Relaxed structures from a DFT study of CH3CH(CH3)NCH2 adsorbed on Ni(111)

They can include metastable forms and reference structures, such as a clean host or a free molecule. Learned potentials proposed many of the starting structures, and made any amorphous part.

A slab (C4H9NNi64, net moment 38.7 μB), relaxed in rev-vdW-DF2 with the first 32 atoms held:
78
Lattice="9.8909 0 0 -4.9455 8.5658 0 0 0 25" pbc="T T F"
Ni 0 0 6
Ni 2.473 0 6
Ni 4.946 0 6
Ni 7.418 0 6
Ni -1.236 2.141 6
Ni 1.236 2.141 6
Ni 3.709 2.141 6
Ni 6.182 2.141 6
Ni -2.473 4.283 6
Ni 0 4.283 6
Ni 2.473 4.283 6
Ni 4.946 4.283 6
Ni -3.709 6.424 6
Ni -1.236 6.424 6
Ni 1.236 6.424 6
Ni 3.709 6.424 6
Ni 0 1.428 8.019
Ni 2.473 1.428 8.019
Ni 4.946 1.428 8.019
Ni 7.418 1.428 8.019
Ni -1.236 3.569 8.019
Ni 1.236 3.569 8.019
Ni 3.709 3.569 8.019
Ni 6.182 3.569 8.019
Ni -2.473 5.71 8.019
Ni 0 5.71 8.019
Ni 2.473 5.71 8.019
Ni 4.946 5.71 8.019
Ni -3.709 7.852 8.019
Ni -1.236 7.852 8.019
Ni 1.236 7.852 8.019
Ni 3.709 7.852 8.019
Ni 1.236 0.706 10.033
Ni 3.71 0.703 10.025
Ni 6.189 0.703 10.024
Ni 8.664 0.707 10.034
Ni 0.005 2.85 10.03
Ni 2.479 2.851 10.029
Ni 4.95 2.851 10.02
Ni 7.422 2.851 10.029
Ni -1.232 4.995 10.029
Ni 1.243 4.996 10.029
Ni 3.715 5.004 10.038
Ni 6.186 5.002 10.038
Ni 0.005 7.133 10.034
Ni 4.95 7.139 10.034
Ni -2.486 7.124 10.056
Ni 2.495 7.126 10.056
Ni 2.494 0.01 12.013
Ni 7.405 0.012 12.013
Ni 3.713 2.128 12.025
Ni 6.187 2.128 12.025
Ni -1.237 2.156 12.026
Ni 1.248 2.155 12.026
Ni 4.952 4.217 11.997
Ni -2.455 4.274 12.022
Ni 0.006 4.285 12.031
Ni 2.468 4.274 12.02
Ni -1.232 6.418 12.032
Ni 1.242 6.42 12.031
Ni 0.005 8.559 12.03
Ni 0.004 0.061 12.109
Ni 3.726 6.416 12.122
Ni 6.176 6.413 12.127
N 4.951 6.52 13.599
C 4.947 7.926 13.921
H 4.947 4.527 14.203
H -4.032 8.274 14.436
H 4.035 8.269 14.438
C 4.939 5.521 14.707
H -2.791 5.544 14.93
H 2.772 5.532 14.883
C 3.657 5.623 15.531
C 6.201 5.628 15.56
H -3.654 6.586 16.101
H 3.603 6.581 16.07
H 3.631 4.813 16.275
H 6.216 4.817 16.302

A slab (C4H9NNi64, net moment 39.1 μB), relaxed in rev-vdW-DF2 with the first 32 atoms held:
78
Lattice="9.8909 0 0 -4.9455 8.5658 0 0 0 25" pbc="T T F"
Ni 0 0 6
Ni 2.473 0 6
Ni 4.946 0 6
Ni 7.418 0 6
Ni -1.236 2.141 6
Ni 1.236 2.141 6
Ni 3.709 2.141 6
Ni 6.182 2.141 6
Ni -2.473 4.283 6
Ni 0 4.283 6
Ni 2.473 4.283 6
Ni 4.946 4.283 6
Ni -3.709 6.424 6
Ni -1.236 6.424 6
Ni 1.236 6.424 6
Ni 3.709 6.424 6
Ni 0 1.428 8.019
Ni 2.473 1.428 8.019
Ni 4.946 1.428 8.019
Ni 7.418 1.428 8.019
Ni -1.236 3.569 8.019
Ni 1.236 3.569 8.019
Ni 3.709 3.569 8.019
Ni 6.182 3.569 8.019
Ni -2.473 5.71 8.019
Ni 0 5.71 8.019
Ni 2.473 5.71 8.019
Ni 4.946 5.71 8.019
Ni -3.709 7.852 8.019
Ni -1.236 7.852 8.019
Ni 1.236 7.852 8.019
Ni 3.709 7.852 8.019
Ni 1.242 0.711 10.028
Ni 6.185 0.71 10.025
Ni 8.66 0.71 10.029
Ni 0.012 2.846 10.04
Ni 4.933 2.841 10.046
Ni 2.473 2.857 10.045
Ni 7.421 2.853 10.024
Ni -1.222 4.992 10.022
Ni 3.708 4.99 10.033
Ni 6.187 4.991 10.018
Ni -2.462 7.143 10.026
Ni 0.007 7.136 10.029
Ni 2.476 7.134 10.027
Ni 4.954 7.13 10.022
Ni 3.713 0.733 10.059
Ni 1.26 4.986 10.062
Ni 6.201 2.127 12.014
Ni 8.635 2.132 12.023
Ni -2.456 4.28 12.022
Ni -0.014 4.291 12.016
Ni 5.008 4.309 11.991
Ni -3.695 6.421 12.021
Ni -1.227 6.417 12.027
Ni 1.239 6.431 12.032
Ni 3.719 6.441 12.015
Ni -2.467 8.519 12.027
Ni 4.93 8.532 12.02
Ni 0.018 8.553 12.024
Ni 2.472 8.561 12.033
Ni 1.189 2.085 12.057
Ni 2.48 4.324 12.127
Ni 3.711 2.136 12.16
N 3.125 3.293 13.626
C 2.376 2.124 13.736
H 1.23 2.283 13.788
H 4.773 4.403 14.231
H 2.665 1.381 14.491
H 5.288 1.979 14.704
C 4.021 3.749 14.724
H 2.719 5.439 15.139
C 4.761 2.62 15.43
C 3.198 4.611 15.681
H 4.087 1.993 16.034
H 5.509 3.052 16.11
H 2.413 4.009 16.166
H 3.849 5.028 16.464

A slab (C4H9NNi64, net moment 38.8 μB), relaxed in rev-vdW-DF2 with the first 32 atoms held:
78
Lattice="9.8909 0 0 -4.9455 8.5658 0 0 0 25" pbc="T T F"
Ni 0 0 6
Ni 2.473 0 6
Ni 4.946 0 6
Ni 7.418 0 6
Ni -1.236 2.141 6
Ni 1.236 2.141 6
Ni 3.709 2.141 6
Ni 6.182 2.141 6
Ni -2.473 4.283 6
Ni 0 4.283 6
Ni 2.473 4.283 6
Ni 4.946 4.283 6
Ni -3.709 6.424 6
Ni -1.236 6.424 6
Ni 1.236 6.424 6
Ni 3.709 6.424 6
Ni 0 1.428 8.019
Ni 2.473 1.428 8.019
Ni 4.946 1.428 8.019
Ni 7.418 1.428 8.019
Ni -1.236 3.569 8.019
Ni 1.236 3.569 8.019
Ni 3.709 3.569 8.019
Ni 6.182 3.569 8.019
Ni -2.473 5.71 8.019
Ni 0 5.71 8.019
Ni 2.473 5.71 8.019
Ni 4.946 5.71 8.019
Ni -3.709 7.852 8.019
Ni -1.236 7.852 8.019
Ni 1.236 7.852 8.019
Ni 3.709 7.852 8.019
Ni 1.246 0.701 10.044
Ni 6.181 0.715 10.023
Ni 8.661 0.711 10.018
Ni 0.005 2.842 10.022
Ni 2.48 2.846 10.03
Ni 4.948 2.854 10.036
Ni 7.418 2.856 10.025
Ni -1.23 4.991 10.022
Ni 1.247 4.99 10.026
Ni 3.721 4.996 10.03
Ni 0.009 7.137 10.02
Ni 2.487 7.141 10.02
Ni 4.963 7.137 10.041
Ni 3.691 0.698 10.068
Ni 6.188 5.02 10.065
Ni -2.468 7.138 10.052
Ni 4.97 0 12.016
Ni 7.413 0.003 12.013
Ni 3.716 2.131 12.037
Ni 6.185 2.141 12.031
Ni 8.65 2.146 12.015
Ni 1.251 2.15 12.013
Ni -2.458 4.265 12.024
Ni 0.027 4.261 12.016
Ni 2.492 4.273 12.032
Ni 4.96 4.284 12.034
Ni -1.162 6.379 12.005
Ni 1.272 6.412 12.009
Ni 3.711 6.409 12.01
Ni 9.842 0.029 12.062
Ni -3.66 6.425 12.172
Ni -2.446 8.528 12.191
N -3.248 7.575 13.683
C -4.493 8.289 13.89
H -0.892 6.094 14.124
H 0.596 0.684 14.417
H 4.62 7.686 14.392
H -0.597 7.823 14.539
H 6.785 5.013 14.828
C -1.123 6.907 14.85
C -2.619 7.124 14.961
C -3.32 5.869 15.49
H 5.481 5.999 15.537
H -2.794 7.955 15.672
H -0.712 6.577 15.817
H -2.958 5.631 16.501

A slab (C4H9NNi64, net moment 39.2 μB), relaxed in rev-vdW-DF2 with the first 32 atoms held:
78
Lattice="9.8909 0 0 -4.9455 8.5658 0 0 0 25" pbc="T T F"
Ni 0 0 6
Ni 2.473 0 6
Ni 4.946 0 6
Ni 7.418 0 6
Ni -1.236 2.141 6
Ni 1.236 2.141 6
Ni 3.709 2.141 6
Ni 6.182 2.141 6
Ni -2.473 4.283 6
Ni 0 4.283 6
Ni 2.473 4.283 6
Ni 4.946 4.283 6
Ni -3.709 6.424 6
Ni -1.236 6.424 6
Ni 1.236 6.424 6
Ni 3.709 6.424 6
Ni 0 1.428 8.019
Ni 2.473 1.428 8.019
Ni 4.946 1.428 8.019
Ni 7.418 1.428 8.019
Ni -1.236 3.569 8.019
Ni 1.236 3.569 8.019
Ni 3.709 3.569 8.019
Ni 6.182 3.569 8.019
Ni -2.473 5.71 8.019
Ni 0 5.71 8.019
Ni 2.473 5.71 8.019
Ni 4.946 5.71 8.019
Ni -3.709 7.852 8.019
Ni -1.236 7.852 8.019
Ni 1.236 7.852 8.019
Ni 3.709 7.852 8.019
Ni 3.696 0.701 10.046
Ni 6.183 0.712 10.023
Ni 8.664 0.707 10.033
Ni 2.468 2.844 10.039
Ni 4.95 2.849 10.015
Ni 7.433 2.852 10.022
Ni -1.228 4.994 10.03
Ni 1.239 4.992 10.027
Ni 3.716 4.987 10.018
Ni 6.195 5.004 10.026
Ni 0.003 7.135 10.025
Ni 2.477 7.135 10.027
Ni 4.951 7.133 10.021
Ni 1.238 0.717 10.051
Ni 0.029 2.84 10.073
Ni -2.468 7.16 10.063
Ni 6.198 2.141 12.017
Ni 8.641 2.149 12.018
Ni 3.767 2.164 11.99
Ni -2.463 4.278 12.027
Ni 0.004 4.285 12.036
Ni 2.477 4.295 12.009
Ni 4.962 4.284 12.009
Ni -1.217 6.41 12.024
Ni 1.234 6.419 12.031
Ni 3.688 6.386 12.012
Ni 6.189 6.387 12.032
Ni 4.884 8.51 12.034
Ni 0.015 8.555 12.016
Ni 2.447 8.557 12.019
Ni 2.485 0.001 12.171
Ni 1.253 2.171 12.18
H 9.819 0.088 13.731
N 1.843 1.079 13.702
C -3.86 8.469 13.68
H 3.923 2.918 14.259
H -3.629 7.701 14.434
H 4.493 0.463 14.549
H 2.319 3.525 14.766
C 2.57 1.373 14.976
C 3.106 2.792 14.998
H -1.631 7.884 15.24
C 3.672 0.357 15.28
H 1.787 1.29 15.754
H 3.525 3.019 15.99
H 4.079 0.54 16.286

A slab (C4H9NNi64, net moment 39 μB), relaxed in rev-vdW-DF2 with the first 32 atoms held:
78
Lattice="9.8909 0 0 -4.9455 8.5658 0 0 0 25" pbc="T T F"
Ni 0 0 6
Ni 2.473 0 6
Ni 4.946 0 6
Ni 7.418 0 6
Ni -1.236 2.141 6
Ni 1.236 2.141 6
Ni 3.709 2.141 6
Ni 6.182 2.141 6
Ni -2.473 4.283 6
Ni 0 4.283 6
Ni 2.473 4.283 6
Ni 4.946 4.283 6
Ni -3.709 6.424 6
Ni -1.236 6.424 6
Ni 1.236 6.424 6
Ni 3.709 6.424 6
Ni 0 1.428 8.019
Ni 2.473 1.428 8.019
Ni 4.946 1.428 8.019
Ni 7.418 1.428 8.019
Ni -1.236 3.569 8.019
Ni 1.236 3.569 8.019
Ni 3.709 3.569 8.019
Ni 6.182 3.569 8.019
Ni -2.473 5.71 8.019
Ni 0 5.71 8.019
Ni 2.473 5.71 8.019
Ni 4.946 5.71 8.019
Ni -3.709 7.852 8.019
Ni -1.236 7.852 8.019
Ni 1.236 7.852 8.019
Ni 3.709 7.852 8.019
Ni 3.715 0.706 10.019
Ni 6.189 0.709 10.026
Ni 8.663 0.71 10.026
Ni 0.022 2.843 10.05
Ni 4.947 2.846 10.032
Ni 7.427 2.853 10.021
Ni -1.232 4.99 10.013
Ni 1.248 4.986 10.042
Ni 6.175 4.995 10.02
Ni -2.477 7.145 10.024
Ni 0.005 7.127 10.017
Ni 2.48 7.133 10.027
Ni 4.947 7.136 10.031
Ni 1.243 0.738 10.065
Ni 2.48 2.857 10.053
Ni 3.69 4.981 10.07
Ni 3.791 2.077 12.027
Ni 6.224 2.129 12.019
Ni 8.651 2.127 12.016
Ni -0.05 4.304 11.997
Ni 4.97 4.289 12.017
Ni 7.408 4.28 12.009
Ni -3.707 6.42 12.026
Ni -1.243 6.428 12.002
Ni 1.244 6.435 12.013
Ni 3.718 6.426 12.038
Ni -2.465 8.529 12.03
Ni 0.04 8.523 12.011
Ni 2.491 8.558 12.032
Ni 4.942 8.554 12.028
Ni 1.239 2.145 12.187
Ni 2.472 4.315 12.177
C 2.66 2.042 13.673
H 3.826 2.194 13.716
N 1.924 3.231 13.696
H -0.614 4.242 14.154
H 2.41 1.291 14.441
H 0.558 5.55 14.544
C 0.166 4.573 14.871
C 1.272 3.548 14.993
H 0.844 2.598 15.37
H 2.828 4.947 15.56
H -0.335 4.711 15.842
C 2.363 4.031 15.956
H 3.148 3.273 16.088
H 1.926 4.255 16.94
